Relaxed structures from a DFT study of Al on Ga's site at the threading edge (a-type) dislocation in GaN (P63mc)

They can include metastable forms and reference structures, such as a clean host or a free molecule. Learned potentials proposed many of the starting structures, and made any amorphous part.

The host after the guest has left (340 Ga and 340 N atoms), relaxed in r2SCAN:
680
Lattice="27.1075 0 -0.0001 1.6682 27.6389 -0.0003 0 0 10.3674" pbc="T T T"
Ga 19.439 0.191 0.004
Ga 22.794 0.188 0.001
Ga 16.038 0.358 0.005
Ga 26.206 0.357 0.002
Ga 2.512 0.546 0.002
Ga 12.649 0.545 0.002
Ga 5.908 0.704 0.002
Ga 9.267 0.707 0.002
Ga 21.126 2.898 -0.001
Ga 24.447 2.943 -0.001
Ga 17.811 2.956 -0.001
Ga 0.714 3.093 0
Ga 14.451 3.114 -0.001
Ga 4.134 3.293 0
Ga 7.595 3.473 0.001
Ga 27.404 8.519 -0.001
Ga 19.641 11.189 -0.001
Ga 22.71 11.157 -0.001
Ga 25.771 11.243 -0.001
Ga 4.567 17.341 -0.001
Ga 13.769 17.251 0
Ga 7.644 17.413 -0.001
Ga 10.724 17.381 0
Ga 18.438 19.789 0.009
Ga 15.413 19.982 0.004
Ga 2.95 20.055 0
Ga 12.327 20.115 0.002
Ga 6.068 20.156 0
Ga 9.204 20.176 0.001
Ga 17.32 22.641 0.007
Ga 14.081 22.806 0.001
Ga 7.612 22.915 0
Ga 10.846 22.901 0
Ga 22.785 25.034 0.014
Ga 19.277 25.251 0.015
Ga 26.27 25.254 0.005
Ga 15.899 25.421 0.003
Ga 2.573 25.451 0.002
Ga 5.93 25.595 0.001
Ga 9.246 25.642 0.001
Ga 12.556 25.58 0.001
Ga 21.291 19.262 0.129
Ga 20.425 22.558 0.112
N 21.16 8.387 1.948
N 24.295 8.411 1.947
N 18.034 8.453 1.948
N 27.407 8.529 1.946
N 14.944 8.6 1.946
N 3.336 8.748 1.938
N 11.931 8.817 1.934
N 6.162 9.156 1.892
N 9.117 9.202 1.885
N 19.646 11.203 1.939
N 22.708 11.169 1.939
N 25.762 11.258 1.938
N 16.615 11.351 1.941
N 1.657 11.47 1.937
N 13.624 11.561 1.938
N 4.588 11.784 1.923
N 10.691 11.838 1.921
N 7.634 11.932 1.917
N 21.188 13.945 1.929
N 24.218 13.978 1.929
N 18.183 14.095 1.935
N 27.203 14.195 1.934
N 15.205 14.319 1.939
N 3.06 14.471 1.934
N 12.228 14.539 1.934
N 6.099 14.636 1.931
N 9.181 14.656 1.932
N 22.707 16.67 1.912
N 19.727 16.812 1.925
N 25.664 16.898 1.926
N 16.774 17.077 1.939
N 1.52 17.184 1.937
N 13.778 17.271 1.94
N 4.558 17.355 1.939
N 7.642 17.423 1.939
N 10.729 17.394 1.94
N 21.297 19.538 1.925
N 24.094 19.555 1.896
N 18.415 19.818 1.937
N 27.007 19.889 1.936
N 15.402 19.997 1.943
N 2.956 20.064 1.942
N 12.323 20.123 1.946
N 6.069 20.159 1.945
N 9.202 20.179 1.946
N 20.528 22.468 1.942
N 24.946 22.479 1.944
N 28.228 22.693 1.949
N 19.439 0.163 1.972
N 22.79 0.157 1.971
N 16.038 0.33 1.968
N 26.204 0.321 1.966
N 2.51 0.512 1.965
N 12.65 0.516 1.967
N 5.907 0.682 1.97
N 9.266 0.687 1.971
N 17.812 2.933 1.964
N 21.126 2.879 1.963
N 24.444 2.917 1.964
N 0.714 3.061 1.964
N 14.45 3.088 1.964
N 4.133 3.258 1.968
N 11.047 3.286 1.968
N 7.594 3.463 1.982
N 19.515 5.634 1.957
N 22.767 5.62 1.957
N 16.251 5.725 1.959
N 26.04 5.687 1.959
N 2.26 5.843 1.963
N 12.937 5.895 1.962
N 5.678 6.115 1.974
N 9.525 6.169 1.972
N 17.317 22.626 1.959
N 4.372 22.835 1.953
N 14.073 22.798 1.955
N 7.612 22.906 1.954
N 10.842 22.893 1.955
N 22.778 24.995 1.987
N 19.282 25.222 1.975
N 26.271 25.219 1.969
N 2.574 25.421 1.961
N 15.898 25.396 1.964
N 5.929 25.572 1.962
N 9.244 25.624 1.963
N 12.554 25.561 1.963
Ga 19.46 2.019 2.593
Ga 22.787 2.014 2.593
Ga 16.096 2.167 2.594
Ga 26.162 2.158 2.594
Ga 2.462 2.347 2.596
Ga 12.709 2.357 2.596
Ga 5.893 2.537 2.6
Ga 9.293 2.545 2.599
Ga 21.137 4.723 2.592
Ga 17.862 4.778 2.592
Ga 24.416 4.761 2.592
Ga 0.631 4.894 2.593
Ga 14.551 4.924 2.592
Ga 4.024 5.09 2.599
Ga 11.168 5.124 2.596
Ga 7.584 5.325 2.635
Ga 19.576 7.475 2.593
Ga 22.735 7.46 2.593
Ga 25.891 7.525 2.593
Ga 16.437 7.565 2.593
Ga 1.905 7.664 2.595
Ga 13.343 7.716 2.593
Ga 4.934 7.877 2.596
Ga 10.343 7.924 2.592
Ga 21.168 10.221 2.592
Ga 24.261 10.245 2.592
Ga 18.087 10.29 2.592
Ga 15.05 10.442 2.591
Ga 27.328 10.365 2.592
Ga 3.229 10.585 2.589
Ga 12.059 10.655 2.587
Ga 6.146 10.949 2.588
Ga 9.143 10.985 2.586
Ga 19.647 13.029 2.589
Ga 22.711 12.992 2.588
Ga 25.768 13.085 2.589
Ga 16.63 13.188 2.589
Ga 1.659 13.307 2.587
Ga 13.648 13.403 2.587
Ga 4.622 13.596 2.59
Ga 10.676 13.646 2.589
Ga 7.645 13.729 2.589
Ga 21.182 15.756 2.581
Ga 24.241 15.788 2.584
Ga 18.18 15.926 2.584
Ga 27.226 16.024 2.586
Ga 15.216 16.162 2.588
Ga 3.086 16.297 2.589
Ga 12.221 16.364 2.591
Ga 6.116 16.452 2.591
Ga 9.179 16.472 2.591
Ga 22.678 18.468 2.567
Ga 19.79 18.652 2.571
Ga 25.645 18.709 2.586
Ga 16.853 18.921 2.589
Ga 1.482 19.017 2.589
Ga 13.828 19.105 2.591
Ga 4.537 19.182 2.59
Ga 7.641 19.249 2.591
Ga 10.749 19.221 2.591
Ga 18.92 21.612 2.564
Ga 26.695 21.698 2.587
Ga 15.648 21.821 2.582
Ga 2.791 21.886 2.587
Ga 6.011 21.988 2.588
Ga 9.223 22.01 2.589
Ga 12.431 21.953 2.588
Ga 20.954 24.199 2.589
Ga 24.6 24.288 2.599
Ga 17.539 24.453 2.583
Ga 28.036 24.512 2.59
Ga 14.185 24.631 2.589
Ga 4.288 24.665 2.59
Ga 7.598 24.741 2.591
Ga 10.884 24.729 2.59
Ga 22.775 26.886 2.593
Ga 19.365 27.048 2.593
Ga 26.203 27.057 2.593
Ga 15.971 27.232 2.592
Ga 2.514 27.251 2.593
Ga 5.908 27.413 2.593
Ga 12.593 27.404 2.593
Ga 9.255 27.47 2.593
Ga 7.653 8.446 2.717
Ga 23.72 21.222 2.69
N 24.415 4.779 4.55
N 19.579 7.474 4.54
N 22.734 7.462 4.54
N 25.885 7.524 4.538
N 16.447 7.559 4.538
N 1.89 7.657 4.533
N 13.366 7.702 4.532
N 4.904 7.854 4.524
N 10.383 7.895 4.52
N 7.66 8.152 4.511
N 21.167 10.211 4.533
N 24.265 10.235 4.533
N 18.083 10.275 4.534
N 27.336 10.35 4.532
N 15.045 10.422 4.532
N 3.241 10.566 4.528
N 12.053 10.634 4.526
N 6.165 10.905 4.506
N 9.132 10.945 4.502
N 19.638 13.011 4.526
N 22.716 12.977 4.526
N 25.784 13.066 4.526
N 16.615 13.165 4.529
N 1.679 13.286 4.528
N 13.633 13.38 4.53
N 4.641 13.571 4.521
N 10.663 13.622 4.521
N 7.648 13.707 4.517
N 21.178 15.729 4.513
N 24.26 15.765 4.514
N 18.161 15.896 4.521
N 27.24 16.007 4.525
N 15.205 16.139 4.531
N 3.101 16.277 4.528
N 12.211 16.345 4.53
N 6.124 16.437 4.528
N 9.176 16.458 4.528
N 22.716 18.415 4.479
N 19.755 18.593 4.497
N 25.63 18.704 4.515
N 16.856 18.899 4.533
N 1.479 19.001 4.532
N 13.828 19.089 4.537
N 4.538 19.173 4.535
N 7.641 19.242 4.536
N 10.748 19.212 4.537
N 23.512 21.308 4.533
N 18.897 21.602 4.538
N 26.659 21.704 4.547
N 15.653 21.818 4.547
N 2.782 21.891 4.545
N 6.008 21.994 4.545
N 9.224 22.014 4.546
N 12.435 21.954 4.547
N 19.459 2.041 4.558
N 22.79 2.038 4.558
N 16.097 2.193 4.556
N 26.164 2.191 4.555
N 2.463 2.381 4.559
N 12.709 2.385 4.56
N 5.895 2.561 4.568
N 9.292 2.566 4.569
N 21.138 4.737 4.55
N 17.865 4.793 4.55
N 0.627 4.918 4.551
N 14.559 4.941 4.551
N 4.02 5.118 4.56
N 11.174 5.147 4.56
N 7.59 5.334 4.593
N 20.973 24.257 4.559
N 24.597 24.317 4.568
N 17.541 24.476 4.557
N 28.031 24.536 4.555
N 14.187 24.648 4.554
N 4.287 24.686 4.553
N 10.885 24.744 4.553
N 7.598 24.757 4.552
N 22.778 26.911 4.569
N 19.37 27.079 4.56
N 26.206 27.092 4.559
N 2.515 27.286 4.556
N 15.971 27.261 4.558
N 5.91 27.439 4.558
N 12.592 27.428 4.559
N 9.255 27.491 4.559
Ga 19.439 0.191 5.187
Ga 22.794 0.188 5.185
Ga 16.038 0.358 5.188
Ga 26.206 0.357 5.186
Ga 2.512 0.546 5.186
Ga 12.649 0.545 5.186
Ga 5.908 0.704 5.185
Ga 9.267 0.707 5.185
Ga 21.126 2.898 5.183
Ga 24.447 2.943 5.183
Ga 17.811 2.956 5.183
Ga 0.714 3.093 5.183
Ga 14.451 3.114 5.183
Ga 4.134 3.293 5.184
Ga 11.048 3.318 5.182
Ga 7.595 3.473 5.185
Ga 19.517 5.643 5.181
Ga 22.766 5.63 5.181
Ga 16.256 5.734 5.178
Ga 26.036 5.7 5.179
Ga 2.254 5.857 5.176
Ga 12.944 5.904 5.172
Ga 5.681 6.14 5.171
Ga 9.521 6.2 5.168
Ga 18.035 8.444 5.182
Ga 21.16 8.382 5.182
Ga 24.294 8.406 5.182
Ga 27.404 8.519 5.183
Ga 14.95 8.584 5.182
Ga 3.331 8.729 5.182
Ga 11.942 8.794 5.179
Ga 6.198 9.1 5.162
Ga 9.093 9.147 5.158
Ga 19.641 11.189 5.183
Ga 22.71 11.157 5.182
Ga 25.771 11.243 5.183
Ga 16.606 11.331 5.182
Ga 1.669 11.45 5.18
Ga 13.617 11.538 5.179
Ga 4.612 11.756 5.176
Ga 10.675 11.81 5.175
Ga 7.638 11.908 5.174
Ga 21.184 13.925 5.181
Ga 24.229 13.959 5.182
Ga 18.17 14.071 5.181
Ga 27.221 14.176 5.179
Ga 15.191 14.295 5.18
Ga 3.082 14.448 5.18
Ga 12.214 14.516 5.181
Ga 6.11 14.619 5.18
Ga 9.177 14.64 5.18
Ga 22.715 16.636 5.178
Ga 19.714 16.767 5.181
Ga 25.673 16.888 5.177
Ga 16.765 17.054 5.182
Ga 1.533 17.163 5.181
Ga 4.567 17.341 5.183
Ga 13.769 17.251 5.184
Ga 7.644 17.413 5.183
Ga 10.724 17.381 5.184
Ga 24.055 19.585 5.162
Ga 18.438 19.789 5.193
Ga 26.991 19.875 5.18
Ga 15.413 19.982 5.187
Ga 2.95 20.055 5.184
Ga 12.327 20.115 5.186
Ga 6.068 20.156 5.184
Ga 9.204 20.176 5.184
Ga 24.891 22.473 5.169
Ga 17.32 22.641 5.19
Ga 28.212 22.701 5.178
Ga 4.368 22.847 5.182
Ga 14.081 22.806 5.184
Ga 7.612 22.915 5.183
Ga 10.846 22.901 5.184
Ga 22.785 25.034 5.198
Ga 19.277 25.251 5.199
Ga 26.27 25.254 5.188
Ga 15.9 25.421 5.186
Ga 2.573 25.451 5.185
Ga 5.93 25.595 5.184
Ga 9.246 25.642 5.185
Ga 12.556 25.58 5.184
Ga 21.291 19.262 5.312
Ga 20.425 22.558 5.296
N 26.204 0.321 7.149
N 2.51 0.512 7.149
N 17.812 2.933 7.148
N 21.126 2.879 7.147
N 24.444 2.917 7.147
N 0.714 3.061 7.147
N 14.45 3.088 7.148
N 19.515 5.634 7.141
N 22.767 5.62 7.141
N 16.251 5.725 7.143
N 26.04 5.687 7.142
N 2.26 5.843 7.146
N 12.937 5.895 7.146
N 21.16 8.387 7.131
N 24.295 8.411 7.131
N 18.034 8.453 7.131
N 27.407 8.529 7.129
N 14.944 8.6 7.129
N 3.336 8.748 7.122
N 11.931 8.817 7.118
N 6.162 9.156 7.075
N 9.117 9.202 7.069
N 19.646 11.203 7.123
N 22.708 11.169 7.122
N 25.762 11.258 7.122
N 16.615 11.351 7.124
N 1.657 11.47 7.121
N 13.625 11.561 7.121
N 4.588 11.784 7.107
N 10.691 11.838 7.105
N 7.634 11.932 7.101
N 21.188 13.945 7.112
N 24.218 13.978 7.113
N 18.183 14.095 7.119
N 27.203 14.195 7.118
N 15.205 14.319 7.122
N 3.06 14.471 7.117
N 12.228 14.539 7.118
N 6.099 14.636 7.115
N 9.181 14.656 7.115
N 22.708 16.67 7.095
N 19.727 16.811 7.109
N 25.664 16.898 7.11
N 16.774 17.077 7.123
N 1.52 17.184 7.121
N 13.778 17.271 7.124
N 4.558 17.355 7.122
N 7.642 17.423 7.123
N 10.729 17.394 7.124
N 21.297 19.537 7.108
N 24.094 19.555 7.08
N 18.415 19.818 7.12
N 27.007 19.889 7.119
N 15.402 19.997 7.127
N 2.956 20.064 7.125
N 12.323 20.123 7.129
N 6.069 20.159 7.128
N 9.202 20.179 7.13
N 20.528 22.468 7.125
N 24.946 22.479 7.128
N 17.317 22.626 7.142
N 28.228 22.693 7.133
N 4.372 22.835 7.136
N 14.073 22.798 7.139
N 7.612 22.906 7.138
N 10.842 22.893 7.139
N 2.574 25.421 7.145
N 15.898 25.396 7.148
N 5.929 25.572 7.145
N 9.244 25.624 7.147
N 12.554 25.561 7.147
N 19.439 0.163 7.156
N 22.79 0.157 7.155
N 16.038 0.33 7.151
N 12.65 0.516 7.15
N 5.907 0.682 7.154
N 9.266 0.687 7.154
N 4.133 3.258 7.152
N 11.047 3.286 7.152
N 7.594 3.463 7.166
N 5.678 6.115 7.158
N 9.525 6.169 7.156
N 22.778 24.995 7.171
N 19.282 25.222 7.159
N 26.271 25.219 7.153
Ga 18.92 21.612 7.748
Ga 19.46 2.019 7.777
Ga 22.787 2.014 7.776
Ga 16.096 2.167 7.778
Ga 26.162 2.158 7.778
Ga 2.462 2.347 7.78
Ga 12.709 2.357 7.779
Ga 5.893 2.537 7.783
Ga 9.293 2.545 7.783
Ga 21.137 4.723 7.776
Ga 17.862 4.778 7.775
Ga 24.416 4.761 7.775
Ga 0.631 4.894 7.777
Ga 14.551 4.924 7.775
Ga 4.024 5.09 7.782
Ga 11.168 5.124 7.78
Ga 7.584 5.325 7.819
Ga 19.576 7.475 7.776
Ga 22.735 7.46 7.776
Ga 25.891 7.525 7.777
Ga 16.437 7.565 7.776
Ga 1.905 7.664 7.778
Ga 13.343 7.716 7.777
Ga 4.934 7.877 7.779
Ga 10.343 7.924 7.776
Ga 21.168 10.221 7.775
Ga 24.261 10.245 7.776
Ga 18.087 10.29 7.776
Ga 15.05 10.442 7.775
Ga 27.328 10.365 7.776
Ga 3.229 10.585 7.773
Ga 12.059 10.655 7.771
Ga 6.146 10.949 7.772
Ga 9.143 10.985 7.77
Ga 19.647 13.029 7.772
Ga 22.711 12.992 7.772
Ga 25.768 13.084 7.772
Ga 16.63 13.188 7.772
Ga 1.659 13.307 7.771
Ga 13.648 13.403 7.771
Ga 4.622 13.596 7.773
Ga 10.676 13.646 7.773
Ga 7.645 13.729 7.773
Ga 21.182 15.755 7.765
Ga 24.241 15.788 7.767
Ga 18.18 15.925 7.768
Ga 27.226 16.024 7.77
Ga 15.216 16.162 7.772
Ga 3.086 16.297 7.773
Ga 12.221 16.364 7.774
Ga 6.116 16.452 7.774
Ga 9.179 16.472 7.775
Ga 22.678 18.468 7.75
Ga 19.79 18.652 7.755
Ga 25.645 18.709 7.77
Ga 16.853 18.921 7.773
Ga 1.482 19.017 7.773
Ga 13.828 19.105 7.775
Ga 4.537 19.182 7.774
Ga 7.641 19.249 7.774
Ga 10.749 19.221 7.775
Ga 26.695 21.698 7.771
Ga 15.648 21.821 7.766
Ga 2.791 21.886 7.77
Ga 6.011 21.988 7.772
Ga 9.223 22.01 7.773
Ga 12.431 21.953 7.772
Ga 20.954 24.199 7.772
Ga 24.6 24.288 7.782
Ga 17.539 24.453 7.767
Ga 28.036 24.512 7.774
Ga 14.185 24.631 7.772
Ga 4.288 24.665 7.773
Ga 7.598 24.741 7.774
Ga 10.884 24.729 7.774
Ga 22.775 26.886 7.777
Ga 19.365 27.048 7.776
Ga 26.203 27.057 7.777
Ga 15.971 27.232 7.776
Ga 2.514 27.251 7.777
Ga 5.908 27.413 7.777
Ga 12.593 27.404 7.776
Ga 9.255 27.47 7.777
Ga 7.653 8.446 7.901
Ga 23.72 21.222 7.874
N 19.459 2.041 9.742
N 22.79 2.038 9.741
N 16.097 2.193 9.74
N 26.164 2.191 9.739
N 2.463 2.381 9.742
N 12.709 2.385 9.743
N 21.138 4.737 9.734
N 17.865 4.793 9.734
N 24.415 4.779 9.734
N 0.627 4.918 9.735
N 14.559 4.941 9.735
N 4.02 5.118 9.744
N 11.174 5.147 9.743
N 19.579 7.474 9.724
N 22.734 7.462 9.724
N 25.885 7.524 9.722
N 16.447 7.559 9.721
N 1.89 7.657 9.717
N 13.366 7.702 9.715
N 4.904 7.854 9.707
N 10.383 7.895 9.703
N 7.66 8.152 9.695
N 21.167 10.211 9.717
N 24.265 10.235 9.717
N 18.083 10.275 9.717
N 27.336 10.35 9.715
N 15.045 10.422 9.716
N 3.241 10.566 9.712
N 12.053 10.634 9.71
N 6.165 10.905 9.69
N 9.132 10.945 9.686
N 19.638 13.011 9.71
N 22.716 12.977 9.709
N 25.784 13.066 9.71
N 16.615 13.165 9.713
N 1.679 13.286 9.712
N 13.633 13.38 9.714
N 4.641 13.571 9.705
N 10.663 13.622 9.705
N 7.648 13.707 9.701
N 21.178 15.729 9.697
N 24.26 15.765 9.697
N 18.161 15.896 9.705
N 27.24 16.007 9.708
N 15.205 16.139 9.715
N 3.101 16.277 9.712
N 12.211 16.345 9.714
N 6.124 16.437 9.711
N 9.176 16.458 9.712
N 22.716 18.415 9.663
N 19.754 18.593 9.681
N 25.631 18.704 9.699
N 16.856 18.899 9.717
N 1.479 19.001 9.716
N 13.828 19.089 9.721
N 4.538 19.173 9.719
N 7.641 19.242 9.72
N 10.748 19.212 9.721
N 23.513 21.308 9.716
N 18.897 21.602 9.721
N 26.659 21.704 9.731
N 15.653 21.818 9.731
N 2.782 21.891 9.729
N 6.008 21.994 9.729
N 9.224 22.014 9.729
N 12.435 21.954 9.73
N 20.973 24.257 9.743
N 17.541 24.476 9.741
N 28.031 24.536 9.739
N 14.187 24.648 9.738
N 4.287 24.686 9.736
N 10.885 24.744 9.736
N 7.598 24.757 9.736
N 19.37 27.079 9.744
N 26.206 27.092 9.743
N 2.515 27.286 9.74
N 15.971 27.261 9.742
N 5.91 27.439 9.742
N 12.592 27.428 9.743
N 9.255 27.491 9.743
N 5.895 2.561 9.752
N 9.292 2.566 9.752
N 7.59 5.334 9.777
N 24.598 24.317 9.751
N 22.778 26.911 9.753
Ga 6.198 9.1 10.346
Ga 9.093 9.147 10.341
Ga 24.055 19.585 10.346
Ga 11.048 3.318 10.366
Ga 19.517 5.643 10.364
Ga 22.766 5.63 10.364
Ga 16.256 5.734 10.362
Ga 26.036 5.7 10.363
Ga 2.254 5.857 10.359
Ga 12.944 5.904 10.356
Ga 5.681 6.14 10.355
Ga 9.521 6.2 10.352
Ga 18.035 8.444 10.366
Ga 21.16 8.382 10.366
Ga 24.294 8.406 10.366
Ga 14.95 8.584 10.365
Ga 3.331 8.729 10.366
Ga 11.942 8.794 10.363
Ga 16.606 11.331 10.365
Ga 1.669 11.45 10.364
Ga 13.617 11.538 10.363
Ga 4.612 11.756 10.36
Ga 10.675 11.81 10.359
Ga 7.638 11.908 10.357
Ga 21.184 13.925 10.365
Ga 24.229 13.958 10.365
Ga 18.17 14.07 10.365
Ga 27.221 14.176 10.363
Ga 15.191 14.295 10.364
Ga 3.082 14.448 10.363
Ga 12.214 14.516 10.364
Ga 6.11 14.619 10.363
Ga 9.177 14.64 10.363
Ga 22.715 16.636 10.362
Ga 19.714 16.767 10.365
Ga 25.673 16.888 10.361
Ga 16.765 17.054 10.366
Ga 1.533 17.163 10.364
Ga 26.991 19.875 10.364
Ga 24.892 22.473 10.352
Ga 28.212 22.701 10.361
Ga 4.368 22.847 10.366
